Relaxed structures: C2 Ni5Ge3(001) on Pmc21 InGaN2(010) [wurtzite (10-10)]

1 cell of Ni5Ge3(001) on 2 of InGaN2(010), with [1-10] along [10-1]; the film is strained by +1.9% and +0.4% in the plane and −0.8% along its normal. The learned potential PET-MAD placed the film on the substrate, for up to three pairs of terminations. DFT then relaxed up to 6 Å on each side of the interface, with the rest of the substrate held and the rest of the film rigid, and the same atoms of each slab alone.

The interface (16 Ga, 18 Ge, 16 In, 32 N and 30 Ni atoms), relaxed in r2SCAN+rVV10:
112
Lattice="3.3411 5.4497 0 -3.3411 5.4497 0 0 0 51.2" pbc="T T F"
N 0.001 3.218 6.604
N 0.001 8.668 6.604
In -0.001 5.247 6.83
In -0.001 10.697 6.83
Ga -1.669 8.164 7.443
Ga 1.672 8.164 7.443
N -1.672 6.226 7.645
N 1.67 6.226 7.645
N -1.671 3.503 9.296
N 1.67 3.503 9.296
Ga -1.67 5.433 9.468
Ga 1.671 5.433 9.468
N 0 0.567 10.32
N 0 6.016 10.32
In 0 2.741 10.365
In 0 8.19 10.365
In 0 5.449 12.402
In 0 10.898 12.402
N 0 3.278 12.468
N 0 8.728 12.468
Ga -1.671 8.167 13.377
Ga 1.671 8.167 13.377
N -1.671 6.223 13.475
N 1.671 6.223 13.475
N -1.671 3.499 15.153
N 1.671 3.499 15.153
Ga -1.671 5.442 15.252
Ga 1.671 5.442 15.252
N 0 0.553 16.161
In 0 2.724 16.227
N 0 6.003 16.161
In 0 8.173 16.227
N 0 3.278 18.316
In 0 5.449 18.25
N 0 8.728 18.316
In 0 10.898 18.25
Ga -1.671 8.167 19.225
Ga 1.671 8.167 19.225
N -1.671 6.223 19.324
N 1.671 6.223 19.324
N -1.671 3.499 21.002
N 1.671 3.499 21.002
Ga -1.671 5.442 21.1
Ga 1.671 5.442 21.1
N 0 0.553 22.009
N 0 6.003 22.009
In 0 2.724 22.075
In 0 8.173 22.075
In -0.011 5.448 24.089
In -3.332 5.453 24.096
N 0.006 3.281 24.166
N 0.013 8.736 24.155
Ga -1.666 2.741 25.085
N 1.665 6.251 25.122
Ga -1.655 8.167 25.058
N -1.668 6.225 25.194
N 1.747 3.525 26.795
N -1.679 3.509 26.875
Ga 1.647 5.464 26.861
Ga -1.651 5.453 26.98
N -0.034 0.7 27.781
N 0.032 5.931 27.893
In 0.079 2.943 27.98
In 0.01 8.139 28.002
Ge 2.793 5.783 29.523
Ni 0.385 5.048 29.718
Ni -0.502 9.048 30.362
Ge -1.553 3.853 30.492
Ni 0.45 2.601 30.615
Ge -0.796 6.777 30.8
Ni 1.516 6.97 31.056
Ni -2.769 5.678 31.521
Ge 1.338 4.536 31.93
Ni 0.677 8.837 32.64
Ni -1.662 7.605 32.827
Ge -0.665 2.138 33.022
Ni 0.511 6.417 33.312
Ge -1.615 5.249 33.618
Ni 2.707 5.26 33.741
Ni 0.428 3.993 34.085
Ge -0.43 8.304 34.673
Ni 0.469 1.72 35.194
Ni -0.561 5.883 35.556
Ge 1.765 5.987 35.729
Ni -2.806 4.762 35.966
Ge -0.684 3.531 36.235
Ni 1.641 3.636 36.448
Ni 0.619 7.809 36.762
Ge -1.88 6.663 37.317
Ni 0.613 5.532 37.887
Ni -1.687 4.261 38.197
Ge 2.667 4.354 38.403
Ni 0.528 3.127 38.672
Ge 1.745 7.354 38.931
Ni -0.586 7.448 39.087
Ni -2.865 6.168 39.446
Ge -0.444 5.035 39.998
Ni 0.433 9.367 40.578
Ni -0.585 2.694 40.833
Ge -1.573 8.029 41.103
Ni 0.606 6.894 41.185
Ge 2.729 5.812 41.669
Ni -1.547 5.777 41.93
Ni 0.776 4.486 41.984
Ge -1.937 3.217 42.69
Ni 0.34 2.232 43.132
Ni 1.244 6.333 43.579
Ni -3.062 5.246 43.815
Ni -0.624 4.442 44.085
Ge -1.118 6.653 44.175
Ge 1.624 4.054 44.282
Ni 0.274 8.409 44.628

The strained slab of C2 Ni5Ge3(001) alone (18 Ge and 30 Ni atoms), relaxed in r2SCAN+rVV10:
48
Lattice="3.3411 5.4497 0 -3.3411 5.4497 0 0 0 28.8" pbc="T T F"
Ge 2.638 5.92 6.753
Ni 0.489 4.922 7.351
Ge -1.583 3.885 7.718
Ni -0.595 9.096 7.663
Ge -0.906 6.757 7.812
Ni 0.383 2.49 7.857
Ni 1.347 7.094 8.341
Ni -2.853 5.672 8.844
Ge 1.496 4.574 9.357
Ni 0.68 8.894 9.935
Ni -1.596 7.586 10.021
Ge -0.618 2.163 10.248
Ni 0.596 6.465 10.689
Ge -1.531 5.288 10.876
Ni 2.804 5.306 11.136
Ni 0.478 4 11.405
Ge -0.436 8.326 11.964
Ni 0.501 1.761 12.515
Ni -0.529 5.923 12.877
Ge 1.797 6.027 13.05
Ni -2.774 4.802 13.286
Ge -0.653 3.571 13.556
Ni 1.673 3.676 13.769
Ni 0.65 7.85 14.083
Ge -1.848 6.704 14.638
Ni 0.645 5.573 15.208
Ni -1.655 4.301 15.518
Ge -0.642 9.844 15.724
Ni 0.56 3.168 15.993
Ge 1.777 7.395 16.252
Ni -0.554 7.488 16.407
Ni -2.833 6.208 16.767
Ge -0.412 5.075 17.319
Ni 0.465 9.408 17.899
Ni -0.553 2.735 18.153
Ge -1.541 8.07 18.424
Ni 0.638 6.935 18.506
Ge 2.761 5.853 18.99
Ni 0.808 4.526 19.304
Ni -1.515 5.817 19.251
Ge -1.906 3.257 20.011
Ni 0.372 2.273 20.453
Ni 1.276 6.374 20.899
Ni -3.03 5.286 21.135
Ni -0.592 4.482 21.406
Ge -1.087 6.694 21.496
Ge 1.655 4.094 21.603
Ni 0.306 8.45 21.949

The interface (16 Ga, 18 Ge, 16 In, 32 N and 30 Ni atoms), relaxed in r2SCAN+rVV10:
112
Lattice="3.3411 5.4497 0 -3.3411 5.4497 0 0 0 51.2" pbc="T T F"
N 0.001 3.218 6.585
N 0.001 8.668 6.585
In -0.001 5.247 6.81
In -0.001 10.697 6.81
Ga -1.669 8.164 7.423
Ga 1.672 8.164 7.423
N -1.672 6.226 7.625
N 1.67 6.226 7.625
N -1.671 3.503 9.276
N 1.67 3.503 9.276
Ga -1.67 5.433 9.448
Ga 1.671 5.433 9.448
N 0 0.567 10.3
In 0 2.741 10.346
N 0 6.016 10.3
In 0 8.19 10.346
N 0 3.278 12.448
In 0 5.449 12.382
N 0 8.728 12.448
In 0 10.898 12.382
Ga -1.671 8.167 13.357
Ga 1.671 8.167 13.357
N -1.671 6.223 13.456
N 1.671 6.223 13.456
N -1.671 3.499 15.133
N 1.671 3.499 15.133
Ga -1.671 5.442 15.232
Ga 1.671 5.442 15.232
N 0 0.553 16.141
N 0 6.003 16.141
In 0 2.724 16.207
In 0 8.173 16.207
In 0 5.449 18.231
In 0 10.898 18.231
N 0 3.278 18.296
N 0 8.728 18.296
Ga -1.671 8.167 19.205
Ga 1.671 8.167 19.205
N -1.671 6.223 19.304
N 1.671 6.223 19.304
N -1.671 3.499 20.982
N 1.671 3.499 20.982
Ga -1.671 5.442 21.081
Ga 1.671 5.442 21.081
N 0 0.553 21.989
N 0 6.003 21.989
In 0 2.724 22.055
In 0 8.173 22.055
In 0.001 5.446 24.08
In 3.327 5.452 24.067
N -0.015 8.734 24.128
N -0.009 3.279 24.161
Ga 1.634 8.169 25.049
N -1.686 6.243 25.114
Ga -1.659 8.178 25.056
N 1.674 6.224 25.163
N -1.783 3.532 26.792
N 1.731 3.495 26.85
Ga 1.675 5.438 26.943
Ga -1.679 5.469 26.869
In -0.038 2.877 27.797
N -0.02 5.974 27.756
N 0.004 0.626 27.866
In -0.019 8.163 28.121
Ni 2.118 6.78 29.549
Ni -0.279 5.44 29.577
Ge -2.665 5.484 29.722
Ni 1.996 4.373 30.42
Ge -0.149 3.223 30.534
Ni 0.838 8.677 30.519
Ni -1.47 7.327 30.859
Ge 0.922 6.292 31.447
Ni -1.247 5.047 31.919
Ni 0.898 3.573 32.548
Ge -0.134 9.421 32.518
Ni -1.454 2.711 32.849
Ge 0.702 1.282 32.991
Ni -0.333 7.042 33.25
Ni 1.969 5.737 33.57
Ge -0.409 4.628 34.128
Ni 2.112 3.458 34.693
Ni -0.188 2.186 35.003
Ge 0.825 7.729 35.209
Ni -1.314 6.502 35.478
Ge -0.097 10.729 35.737
Ni 0.913 5.373 35.893
Ni -1.366 4.093 36.252
Ge 1.081 2.947 36.805
Ni 1.968 7.249 37.346
Ni -2.403 5.962 37.708
Ge -0.077 6.066 37.881
Ni 2.034 4.841 38.117
Ge 0.815 9.06 38.387
Ni -0.201 3.715 38.6
Ni -1.223 7.889 38.914
Ge -0.381 1.293 39.469
Ni -1.169 5.648 40.025
Ni -0.173 9.809 40.3
Ge 0.824 4.372 40.542
Ni -1.319 3.215 40.84
Ge -0.101 7.498 41.193
Ni 0.869 2.046 41.319
Ni 1.908 6.205 41.508
Ge -2.227 5.143 42.08
Ni 2.114 3.932 42.566
Ni 1.239 7.897 43.177
Ge 0.159 2.843 43.502
Ni -1.134 7.089 43.531
Ni -0.196 0.512 43.787
Ge 0.821 5.677 43.754
Ni -1.229 4.646 44.066
Ge -0.029 9.17 44.633

The strained slab of C2 Ni5Ge3(001) alone (18 Ge and 30 Ni atoms), relaxed in r2SCAN+rVV10:
48
Lattice="3.3411 5.4497 0 -3.3411 5.4497 0 0 0 28.8" pbc="T T F"
Ni 2.228 6.665 6.865
Ge -2.457 5.569 7.188
Ni -0.176 5.219 7.306
Ge 0.239 2.991 7.368
Ni 2.217 4.354 7.618
Ni 1.227 8.757 7.864
Ni -1.157 7.402 8.32
Ge 1.092 6.384 8.787
Ni -1.485 5.145 9.457
Ni 0.812 3.858 9.582
Ge -0.147 9.316 9.783
Ni -1.366 2.737 10.197
Ge 0.79 1.574 10.328
Ni -0.21 6.992 10.648
Ni 2.119 5.743 10.885
Ge -0.356 4.617 11.465
Ni 2.104 3.5 12.028
Ni -0.196 2.228 12.338
Ge 0.817 7.771 12.544
Ni -1.322 6.545 12.813
Ge 3.236 5.322 13.072
Ni 0.905 5.415 13.228
Ni -1.374 4.135 13.587
Ge 1.073 2.99 14.14
Ni 1.96 7.292 14.681
Ni -2.411 6.005 15.043
Ge -0.085 6.109 15.216
Ni 2.026 4.884 15.453
Ge 0.807 9.102 15.722
Ni -0.209 3.758 15.935
Ni -1.232 7.931 16.249
Ge -0.389 1.336 16.804
Ni -1.177 5.691 17.36
Ni -0.181 9.852 17.635
Ge 0.816 4.414 17.878
Ni -1.327 3.257 18.175
Ge -0.109 7.54 18.528
Ni 0.861 2.088 18.654
Ni 1.9 6.247 18.843
Ge -2.235 5.185 19.415
Ni 2.106 3.974 19.901
Ni 1.231 7.94 20.512
Ge 0.151 2.885 20.837
Ni -1.142 7.132 20.866
Ni -0.204 0.555 21.123
Ge 0.813 5.72 21.089
Ni -1.237 4.688 21.401
Ge -0.037 9.213 21.968

The interface (16 Ga, 18 Ge, 16 In, 32 N and 30 Ni atoms), relaxed in r2SCAN+rVV10:
112
Lattice="3.3411 5.4497 0 -3.3411 5.4497 0 0 0 51.2" pbc="T T F"
N 0.001 3.218 6.599
N 0.001 8.668 6.599
In -0.001 5.247 6.825
In -0.001 10.697 6.825
Ga -1.669 8.164 7.438
Ga 1.672 8.164 7.438
N -1.672 6.226 7.64
N 1.67 6.226 7.64
N -1.671 3.503 9.291
N 1.67 3.503 9.291
Ga -1.67 5.433 9.463
Ga 1.671 5.433 9.463
N 0 0.567 10.315
N 0 6.016 10.315
In 0 2.741 10.36
In 0 8.19 10.36
In 0 5.449 12.397
In 0 10.898 12.397
N 0 3.278 12.463
N 0 8.728 12.463
Ga -1.671 8.167 13.372
Ga 1.671 8.167 13.372
N -1.671 6.223 13.47
N 1.671 6.223 13.47
N -1.671 3.499 15.148
N 1.671 3.499 15.148
Ga -1.671 5.442 15.247
Ga 1.671 5.442 15.247
N 0 0.553 16.156
In 0 2.724 16.221
N 0 6.003 16.156
In 0 8.173 16.221
In 0 5.449 18.245
In 0 10.898 18.245
N 0 3.278 18.311
N 0 8.728 18.311
Ga -1.671 8.167 19.22
Ga 1.671 8.167 19.22
N -1.671 6.223 19.319
N 1.671 6.223 19.319
N -1.671 3.499 20.997
N 1.671 3.499 20.997
Ga -1.671 5.442 21.095
Ga 1.671 5.442 21.095
N 0 0.553 22.004
N 0 6.003 22.004
In 0 2.724 22.07
In 0 8.173 22.07
N 0.015 3.286 24.142
In 0.014 5.454 24.082
In -0.001 10.896 24.095
N 0.009 8.729 24.176
Ga -1.633 2.721 25.064
Ga 1.658 2.729 25.07
N -1.655 6.244 25.128
N 1.667 6.226 25.178
N -1.557 3.534 26.807
N 1.609 3.497 26.863
Ga -1.662 5.471 26.884
Ga 1.667 5.44 26.958
N 0.02 0.528 27.77
In 0.037 8.327 27.806
N -0.004 6.077 27.88
In 0.019 2.717 28.138
Ni -3.064 5.455 29.595
Ni 1.217 6.789 29.562
Ge -0.681 5.49 29.74
Ni 1.34 4.38 30.421
Ni -0.838 3.229 30.539
Ge 0.152 8.685 30.54
Ni -1.867 7.339 30.869
Ge 2.408 6.294 31.462
Ni -2.087 5.063 31.941
Ge 0.127 3.995 32.531
Ni -0.901 9.054 32.544
Ni 1.439 8.175 32.871
Ge -0.706 6.762 33.023
Ni 0.327 1.618 33.241
Ni 1.377 5.753 33.594
Ge 0.389 10.084 34.153
Ni 1.243 3.465 34.689
Ni 0.213 7.628 35.051
Ge -0.803 2.282 35.224
Ni -2.032 6.507 35.46
Ge 0.089 5.276 35.73
Ni 2.415 5.381 35.943
Ni -1.949 4.104 36.257
Ge -1.106 8.408 36.811
Ni 1.387 7.277 37.382
Ni -0.914 6.006 37.692
Ge 0.1 0.649 37.898
Ni 1.302 4.872 38.166
Ge -0.822 3.649 38.426
Ni 0.188 9.193 38.581
Ni 1.25 2.463 38.941
Ge 0.356 6.767 39.494
Ni -2.151 5.66 40.047
Ni 0.199 4.396 40.334
Ge 2.548 4.32 40.571
Ni 1.366 8.639 40.728
Ge 0.164 2.081 41.216
Ni 1.522 6.215 41.488
Ni -0.794 7.468 41.462
Ge -1.162 5.062 42.114
Ni 1.232 3.981 42.585
Ni -1.316 2.563 43.113
Ni -2.267 7.183 43.601
Ni 0.161 6.05 43.719
Ge -0.214 8.369 43.67
Ge 2.48 5.78 43.755
Ni -2.162 4.736 44.134
Ge -0.012 3.796 44.619

The strained slab of C2 Ni5Ge3(001) alone (18 Ge and 30 Ni atoms), relaxed in r2SCAN+rVV10:
48
Lattice="3.3411 5.4497 0 -3.3411 5.4497 0 0 0 28.8" pbc="T T F"
Ni 1.108 6.683 6.878
Ge -0.886 5.585 7.211
Ni -3.164 5.235 7.333
Ge -0.24 8.459 7.38
Ni 1.122 4.371 7.633
Ni -1.232 3.325 7.89
Ni 1.163 1.97 8.333
Ge 2.242 6.408 8.799
Ni -1.851 5.166 9.485
Ni -0.807 9.325 9.593
Ge 0.149 3.889 9.797
Ni 1.363 8.207 10.23
Ge -0.785 7.047 10.364
Ni 0.211 1.566 10.645
Ni 1.237 5.759 10.904
Ge 0.339 10.08 11.491
Ni 1.255 3.508 12.027
Ni 0.225 7.671 12.388
Ge -0.79 2.325 12.561
Ni -2.02 6.55 12.798
Ge 0.101 5.319 13.068
Ni 2.427 5.424 13.281
Ni -1.937 4.148 13.595
Ge -1.094 8.451 14.149
Ni 1.399 7.32 14.719
Ni -0.901 6.049 15.03
Ge 0.112 0.692 15.235
Ni 1.314 4.916 15.504
Ge -0.81 3.692 15.764
Ni 0.2 9.236 15.919
Ni 1.262 2.506 16.278
Ge 0.368 6.81 16.832
Ni -2.139 5.704 17.385
Ni 0.211 4.439 17.672
Ge 2.56 4.363 17.908
Ni -1.963 3.233 18.066
Ge 0.176 2.124 18.553
Ni 1.535 6.258 18.825
Ni -0.782 7.511 18.8
Ge -1.15 5.105 19.452
Ni 1.244 4.024 19.923
Ni -1.304 2.607 20.451
Ni 1.086 1.776 20.939
Ge -0.201 8.412 21.007
Ge 2.492 5.823 21.092
Ni 0.174 6.093 21.057
Ni -2.15 4.779 21.472
Ge 0 3.839 21.957
